Relaxed structures from a DFT study of the ligand transfer F* + GeCl4 → Cl* + GeFCl3, which hands Cl to a top Al atom (originally bonded to 6 F) on α-AlF3(01-12) at its sixfold site

They can include metastable forms and reference structures, such as a clean host or a free molecule. Learned potentials proposed many of the starting structures, and made any amorphous part.

A slab (Al48Cl4F144Ge), relaxed in r2SCAN+rVV10 with the first 56 atoms held:
197
Lattice="13.872 0 0 0.5614 13.8607 0 0 0 27.5" pbc="T T F"
F 6.68 0.451 6
F 13.616 0.451 6.001
F 3.353 3.916 6
F 10.285 3.914 6.001
F 6.958 7.379 6.001
F 13.898 7.383 6
F 3.633 10.847 6
F 10.57 10.849 6
F 1.965 0.369 7.363
F 8.901 0.369 7.363
F 3.991 1.794 7.396
F 10.927 1.794 7.397
F 5.574 3.834 7.363
F 12.509 3.834 7.362
F 0.663 5.26 7.395
F 7.6 5.259 7.396
F 2.246 7.3 7.363
F 9.181 7.299 7.362
F 4.272 8.725 7.396
F 11.207 8.725 7.395
F 5.854 10.765 7.363
F 12.791 10.765 7.363
F 0.944 12.19 7.396
F 7.88 12.19 7.396
Al 0.153 0.141 7.579
Al 7.089 0.141 7.579
Al 3.762 3.606 7.579
Al 10.697 3.606 7.58
Al 0.434 7.072 7.579
Al 7.37 7.071 7.579
Al 4.042 10.536 7.579
Al 10.978 10.537 7.579
Al 3.605 0.18 7.966
Al 10.541 0.18 7.967
Al 0.277 3.646 7.966
Al 7.214 3.645 7.967
Al 3.886 7.111 7.966
Al 10.822 7.111 7.965
Al 0.559 10.576 7.966
Al 7.494 10.576 7.966
F 6.93 1.913 8.076
F 13.866 1.913 8.076
F 2.002 3.298 8.083
F 8.938 3.297 8.086
F 3.603 5.378 8.076
F 10.539 5.378 8.075
F 5.611 6.763 8.085
F 12.546 6.763 8.082
F 7.211 8.843 8.075
F 14.147 8.843 8.077
F 2.283 10.227 8.084
F 9.219 10.228 8.083
F 3.883 12.308 8.076
F 10.819 12.308 8.077
F 5.891 13.693 8.084
F 12.827 13.693 8.084
F 4.143 3.337 9.418
F 0.814 6.804 9.422
F 7.748 6.805 9.424
F 4.421 10.27 9.424
F 11.358 10.267 9.419
F 1.094 13.732 9.423
F 8.029 13.733 9.422
F 11.062 3.355 9.454
F 3.293 0.603 9.616
F 10.23 0.6 9.616
F 6.914 4.074 9.616
F 13.836 4.069 9.613
F 3.572 7.536 9.615
F 10.51 7.519 9.617
F 7.179 11 9.614
F 14.119 11 9.615
F 5.458 0.598 10.877
F 12.395 0.592 10.881
F 0.676 2.011 10.875
F 7.605 2.016 10.878
F 2.131 4.061 10.864
F 9.074 4.068 10.928
F 4.276 5.483 10.876
F 11.21 5.474 10.936
F 5.736 7.53 10.876
F 12.674 7.525 10.872
F 0.949 8.945 10.88
F 7.883 8.948 10.877
F 2.412 10.993 10.878
F 9.345 10.994 10.874
F 4.558 12.412 10.884
F 11.495 12.407 10.876
Al 0.275 0.276 11.139
Al 7.211 0.277 11.137
Al 3.881 3.743 11.132
Al 0.552 7.205 11.138
Al 7.488 7.209 11.14
Al 4.163 10.672 11.14
Al 11.098 10.67 11.134
Al 10.822 3.734 11.207
Al 0.419 3.741 11.344
Al 7.355 3.747 11.35
Al 7.633 10.676 11.349
Al 3.745 0.281 11.351
Al 10.681 0.274 11.353
Al 4.024 7.211 11.35
Al 10.96 7.208 11.354
Al 0.698 10.674 11.35
F 3.496 2.044 11.613
F 10.428 2.026 11.627
F 5.598 3.421 11.601
F 12.55 3.404 11.617
F 7.097 5.512 11.616
F 14.043 5.505 11.612
F 2.271 6.887 11.611
F 9.203 6.894 11.617
F 3.775 8.974 11.616
F 10.709 8.975 11.602
F 12.816 10.349 11.61
F 5.879 10.351 11.612
F 7.381 12.438 11.612
F 14.323 12.437 11.616
F 2.554 13.815 11.613
F 9.486 13.809 11.611
F 6.901 0.742 12.872
F 13.843 0.742 12.877
F 3.564 4.21 12.863
F 7.173 7.684 12.872
F 14.121 7.676 12.873
F 3.859 11.138 12.878
F 10.791 11.132 12.868
F 10.559 4.138 12.968
F 4.135 0.011 13.072
F 0.822 3.462 13.059
F 7.738 3.466 13.063
F 4.411 6.936 13.071
F 11.361 6.967 13.066
F 1.092 10.402 13.068
F 8.019 10.4 13.068
F 11.628 13.845 13.071
F 5.722 4.116 14.344
F 2.123 0.636 14.427
F 9.049 0.631 14.436
F 4.285 2.144 14.417
F 11.187 2.105 14.429
F 12.689 4.098 14.427
F 0.948 5.609 14.382
F 7.878 5.622 14.401
F 2.402 7.56 14.436
F 9.331 7.599 14.408
F 4.547 9.073 14.41
F 11.503 9.076 14.402
F 6.01 11.028 14.432
F 12.952 11.032 14.412
F 1.228 12.539 14.412
F 8.155 12.537 14.396
Al 0.379 0.415 14.526
Al 7.309 0.415 14.52
Al 3.989 3.882 14.507
Al 0.657 7.343 14.521
Al 7.594 7.357 14.517
Al 4.267 10.81 14.526
Al 11.207 10.804 14.514
Al 10.943 3.853 14.692
Al 3.888 0.399 14.915
Al 10.821 0.378 14.911
Al 0.572 3.864 14.888
Al 7.469 3.871 14.875
Al 4.169 7.325 14.915
Al 11.1 7.338 14.897
Al 0.84 10.792 14.909
Al 7.78 10.795 14.91
F 5.687 0.08 15.101
F 12.627 0.082 15.101
F 0.252 2.062 15.134
F 7.16 2.065 15.114
F 2.369 3.543 15.069
F 9.24 3.561 15.113
F 3.865 5.521 15.134
F 10.755 5.574 15.078
F 5.969 7.024 15.094
F 12.906 7.016 15.101
F 0.531 8.991 15.124
F 7.458 8.999 15.139
F 2.64 10.485 15.098
F 9.578 10.475 15.084
F 11.073 12.44 15.118
F 4.138 12.457 15.131
F 7.102 4.297 16.446
F 10.523 0.711 16.515
F 3.605 0.817 16.499
F 0.363 4.297 16.482
F 3.895 7.749 16.499
F 10.818 7.772 16.481
F 0.555 11.209 16.493
F 7.513 11.231 16.493
Cl 11.539 3.53 17.102
Cl 9.182 5.706 18.333
Cl 8.474 2.251 18.363
Ge 9.914 3.755 18.563
Cl 10.923 3.553 20.398

A slab (Al48Cl4F144Ge), relaxed in r2SCAN+rVV10 with the first 56 atoms held:
197
Lattice="13.872 0 0 0.5614 13.8607 0 0 0 27.5" pbc="T T F"
F 6.68 0.451 6
F 13.616 0.451 6.001
F 3.353 3.916 6
F 10.285 3.914 6.001
F 6.958 7.379 6.001
F 13.898 7.383 6
F 3.633 10.847 6
F 10.57 10.849 6
F 1.965 0.369 7.363
F 8.901 0.369 7.363
F 3.991 1.794 7.396
F 10.927 1.794 7.397
F 5.574 3.834 7.363
F 12.509 3.834 7.362
F 0.663 5.26 7.395
F 7.6 5.259 7.396
F 2.246 7.3 7.363
F 9.181 7.299 7.362
F 4.272 8.725 7.396
F 11.207 8.725 7.395
F 5.854 10.765 7.363
F 12.791 10.765 7.363
F 0.944 12.19 7.396
F 7.88 12.19 7.396
Al 0.153 0.141 7.579
Al 7.089 0.141 7.579
Al 3.762 3.606 7.579
Al 10.697 3.606 7.58
Al 0.434 7.072 7.579
Al 7.37 7.071 7.579
Al 4.042 10.536 7.579
Al 10.978 10.537 7.579
Al 3.605 0.18 7.966
Al 10.541 0.18 7.967
Al 0.277 3.646 7.966
Al 7.214 3.645 7.967
Al 3.886 7.111 7.966
Al 10.822 7.111 7.965
Al 0.559 10.576 7.966
Al 7.494 10.576 7.966
F 6.93 1.913 8.076
F 13.866 1.913 8.076
F 2.002 3.298 8.083
F 8.938 3.297 8.086
F 3.603 5.378 8.076
F 10.539 5.378 8.075
F 5.611 6.763 8.085
F 12.546 6.763 8.082
F 7.211 8.843 8.075
F 14.147 8.843 8.077
F 2.283 10.227 8.084
F 9.219 10.228 8.083
F 3.883 12.308 8.076
F 10.819 12.308 8.077
F 5.891 13.693 8.084
F 12.827 13.693 8.084
F 4.143 3.338 9.42
F 0.813 6.803 9.421
F 7.747 6.806 9.423
F 4.419 10.27 9.424
F 11.358 10.267 9.418
F 1.095 13.732 9.422
F 8.028 13.735 9.423
F 11.062 3.353 9.451
F 3.292 0.603 9.615
F 10.229 0.604 9.615
F 6.919 4.069 9.62
F 13.84 4.07 9.614
F 3.571 7.536 9.614
F 10.507 7.524 9.615
F 7.179 10.999 9.614
F 14.119 10.999 9.616
F 5.457 0.597 10.877
F 12.397 0.593 10.874
F 0.679 2.012 10.879
F 7.607 2.016 10.886
F 2.135 4.064 10.871
F 9.075 4.066 10.938
F 4.277 5.482 10.879
F 11.211 5.475 10.919
F 5.734 7.53 10.872
F 12.674 7.524 10.87
F 0.948 8.945 10.88
F 7.881 8.947 10.882
F 2.41 10.992 10.882
F 9.344 10.993 10.872
F 4.556 12.411 10.882
F 11.495 12.408 10.871
Al 0.274 0.275 11.139
Al 7.211 0.277 11.14
Al 3.885 3.741 11.136
Al 0.552 7.204 11.136
Al 7.486 7.207 11.14
Al 4.162 10.672 11.141
Al 11.097 10.671 11.132
Al 10.826 3.736 11.201
Al 10.682 0.275 11.348
Al 0.423 3.742 11.344
Al 4.024 7.211 11.349
Al 10.957 7.208 11.347
Al 3.744 0.279 11.35
Al 7.355 3.746 11.36
Al 0.696 10.673 11.352
Al 7.632 10.676 11.351
F 3.495 2.043 11.613
F 10.434 2.028 11.628
F 5.598 3.42 11.605
F 12.555 3.404 11.614
F 7.095 5.511 11.615
F 14.044 5.505 11.616
F 2.271 6.886 11.609
F 9.201 6.891 11.611
F 3.774 8.974 11.616
F 10.708 8.974 11.601
F 12.814 10.35 11.61
F 5.878 10.352 11.613
F 7.382 12.438 11.613
F 14.321 12.436 11.617
F 2.552 13.814 11.613
F 9.488 13.809 11.609
F 6.894 0.738 12.875
F 13.837 0.74 12.877
F 3.58 4.207 12.873
F 7.166 7.675 12.874
F 14.119 7.671 12.872
F 3.857 11.137 12.879
F 10.788 11.137 12.865
F 10.58 4.154 12.957
F 4.13 0.004 13.07
F 0.833 3.47 13.062
F 7.716 3.471 13.079
F 4.414 6.939 13.068
F 11.353 6.956 13.057
F 1.085 10.397 13.072
F 8.02 10.404 13.071
F 11.645 13.848 13.062
F 2.115 0.625 14.424
F 9.054 0.634 14.379
F 4.269 2.139 14.402
F 11.216 2.113 14.427
F 5.727 4.098 14.437
F 12.706 4.116 14.418
F 0.951 5.61 14.431
F 7.866 5.616 14.423
F 2.398 7.569 14.402
F 9.322 7.586 14.385
F 4.544 9.074 14.418
F 11.488 9.077 14.377
F 6.008 11.028 14.428
F 12.945 11.023 14.423
F 1.215 12.534 14.41
F 8.157 12.538 14.416
Al 0.37 0.409 14.526
Al 7.314 0.415 14.523
Al 3.99 3.877 14.521
Al 0.655 7.347 14.52
Al 7.584 7.35 14.521
Al 4.265 10.811 14.528
Al 11.199 10.805 14.511
Al 10.966 3.864 14.675
Al 3.885 0.397 14.911
Al 10.812 0.384 14.894
Al 0.573 3.853 14.886
Al 7.496 3.861 14.918
Al 4.157 7.326 14.909
Al 11.086 7.343 14.881
Al 0.836 10.79 14.915
Al 7.776 10.792 14.916
F 5.683 0.087 15.094
F 12.619 0.085 15.112
F 0.252 2.059 15.128
F 7.183 2.053 15.14
F 2.366 3.545 15.091
F 9.271 3.547 15.071
F 3.85 5.525 15.122
F 10.775 5.572 15.097
F 5.955 7.027 15.1
F 12.893 7.03 15.073
F 0.533 8.988 15.14
F 7.458 8.993 15.135
F 2.637 10.488 15.098
F 9.575 10.476 15.09
F 11.069 12.445 15.106
F 4.138 12.457 15.135
F 10.463 0.726 16.485
F 3.594 0.826 16.491
F 0.33 4.254 16.495
F 7.209 4.276 16.503
F 3.848 7.735 16.491
F 10.79 7.791 16.458
F 0.551 11.208 16.498
F 7.496 11.213 16.499
Cl 11.338 3.402 17.16
Cl 13.07 6.446 18.2
Ge 12.488 4.49 18.692
Cl 0.167 3.231 19.337
Cl 11.049 4.63 20.234

A slab (Al48Cl4F144Ge), relaxed in r2SCAN+rVV10 with the first 56 atoms held:
197
Lattice="13.872 0 0 0.5614 13.8607 0 0 0 27.5" pbc="T T F"
F 6.68 0.451 6
F 13.616 0.451 6.001
F 3.353 3.916 6
F 10.285 3.914 6.001
F 6.958 7.379 6.001
F 13.898 7.383 6
F 3.633 10.847 6
F 10.57 10.849 6
F 1.965 0.369 7.363
F 8.901 0.369 7.363
F 3.991 1.794 7.396
F 10.927 1.794 7.397
F 5.574 3.834 7.363
F 12.509 3.834 7.362
F 0.663 5.26 7.395
F 7.6 5.259 7.396
F 2.246 7.3 7.363
F 9.181 7.299 7.362
F 4.272 8.725 7.396
F 11.207 8.725 7.395
F 5.854 10.765 7.363
F 12.791 10.765 7.363
F 0.944 12.19 7.396
F 7.88 12.19 7.396
Al 0.153 0.141 7.579
Al 7.089 0.141 7.579
Al 3.762 3.606 7.579
Al 10.697 3.606 7.58
Al 0.434 7.072 7.579
Al 7.37 7.071 7.579
Al 4.042 10.536 7.579
Al 10.978 10.537 7.579
Al 3.605 0.18 7.966
Al 10.541 0.18 7.967
Al 0.277 3.646 7.966
Al 7.214 3.645 7.967
Al 3.886 7.111 7.966
Al 10.822 7.111 7.965
Al 0.559 10.576 7.966
Al 7.494 10.576 7.966
F 6.93 1.913 8.076
F 13.866 1.913 8.076
F 2.002 3.298 8.083
F 8.938 3.297 8.086
F 3.603 5.378 8.076
F 10.539 5.378 8.075
F 5.611 6.763 8.085
F 12.546 6.763 8.082
F 7.211 8.843 8.075
F 14.147 8.843 8.077
F 2.283 10.227 8.084
F 9.219 10.228 8.083
F 3.883 12.308 8.076
F 10.819 12.308 8.077
F 5.891 13.693 8.084
F 12.827 13.693 8.084
F 4.138 3.341 9.424
F 11.076 3.34 9.423
F 0.811 6.805 9.423
F 7.748 6.804 9.421
F 4.419 10.27 9.424
F 11.359 10.266 9.42
F 1.095 13.734 9.42
F 8.016 13.747 9.447
F 3.308 0.606 9.617
F 10.233 0.604 9.615
F 6.9 4.059 9.617
F 13.834 4.071 9.614
F 3.572 7.535 9.615
F 10.51 7.531 9.615
F 7.181 10.995 9.615
F 14.122 10.999 9.616
F 5.465 0.6 10.931
F 12.398 0.599 10.873
F 0.667 2.017 10.879
F 7.603 2.011 10.923
F 2.126 4.066 10.874
F 9.065 4.062 10.874
F 4.273 5.483 10.882
F 11.211 5.478 10.886
F 5.736 7.53 10.879
F 12.674 7.526 10.879
F 0.951 8.945 10.883
F 7.886 8.942 10.877
F 2.413 10.995 10.885
F 9.348 10.985 10.878
F 4.559 12.411 10.883
F 11.506 12.407 10.877
Al 0.274 0.276 11.136
Al 3.878 3.743 11.141
Al 10.814 3.738 11.141
Al 0.553 7.206 11.14
Al 7.489 7.206 11.137
Al 4.165 10.673 11.141
Al 11.102 10.669 11.134
Al 7.218 0.269 11.192
Al 10.686 0.277 11.35
Al 0.414 3.745 11.349
Al 7.633 10.669 11.349
Al 3.745 0.282 11.355
Al 7.35 3.744 11.352
Al 4.023 7.211 11.351
Al 10.96 7.207 11.351
Al 0.699 10.675 11.352
F 3.487 2.047 11.614
F 10.431 2.041 11.613
F 5.593 3.427 11.615
F 12.533 3.42 11.611
F 7.098 5.511 11.606
F 14.037 5.509 11.615
F 2.269 6.886 11.613
F 9.206 6.884 11.612
F 3.772 8.974 11.615
F 10.714 8.969 11.612
F 5.879 10.343 11.609
F 12.819 10.345 11.609
F 7.385 12.421 11.621
F 14.319 12.438 11.614
F 2.55 13.815 11.601
F 9.507 13.796 11.61
F 6.97 0.677 12.944
F 13.846 0.74 12.873
F 3.56 4.211 12.876
F 10.507 4.196 12.882
F 7.183 7.671 12.876
F 14.118 7.671 12.878
F 3.871 11.136 12.881
F 10.799 11.131 12.864
F 4.096 0.008 13.073
F 11.09 0.026 13.067
F 0.802 3.474 13.068
F 7.749 3.506 13.065
F 4.409 6.935 13.071
F 11.35 6.929 13.071
F 1.089 10.4 13.072
F 8.002 10.381 13.07
F 2.114 0.643 14.442
F 9.086 0.65 14.441
F 4.257 2.153 14.425
F 5.714 4.131 14.399
F 12.656 4.107 14.407
F 0.935 5.608 14.414
F 7.882 5.614 14.422
F 2.397 7.564 14.428
F 9.338 7.568 14.416
F 4.549 9.072 14.399
F 11.508 9.064 14.394
F 12.95 11.029 14.422
F 1.232 12.534 14.41
F 8.179 12.498 14.426
Al 0.377 0.411 14.523
F 11.209 2.146 14.469
Al 3.976 3.888 14.524
Al 10.913 3.883 14.533
Al 0.654 7.345 14.527
Al 7.594 7.344 14.523
Al 4.264 10.808 14.533
Al 11.209 10.799 14.51
F 6.011 11.022 14.488
Al 7.346 0.379 14.657
Al 3.88 0.396 14.912
Al 10.83 0.388 14.917
Al 0.545 3.861 14.908
Al 7.477 3.868 14.897
Al 4.165 7.329 14.911
Al 11.102 7.329 14.909
Al 0.84 10.791 14.914
Al 7.789 10.776 14.911
F 5.65 0.06 15.039
F 12.629 0.071 15.089
F 0.234 2.061 15.121
F 7.137 2.095 15.056
F 2.346 3.564 15.099
F 9.284 3.559 15.103
F 3.845 5.533 15.139
F 10.79 5.531 15.14
F 5.964 7.018 15.091
F 12.901 7.017 15.102
F 0.526 8.99 15.133
F 7.464 8.982 15.143
F 9.582 10.441 15.054
F 2.636 10.471 15.1
F 4.115 12.451 15.133
F 11.063 12.451 15.079
F 10.602 0.729 16.534
F 3.614 0.8 16.504
F 0.244 4.273 16.49
F 7.184 4.271 16.485
F 3.892 7.764 16.493
F 10.815 7.772 16.487
F 0.55 11.212 16.496
F 7.567 11.165 16.524
Cl 7.621 0.317 17.194
Cl 10.465 11.389 17.939
Ge 9.068 12.799 18.649
Cl 7.463 11.864 19.623
Cl 9.495 0.251 19.963
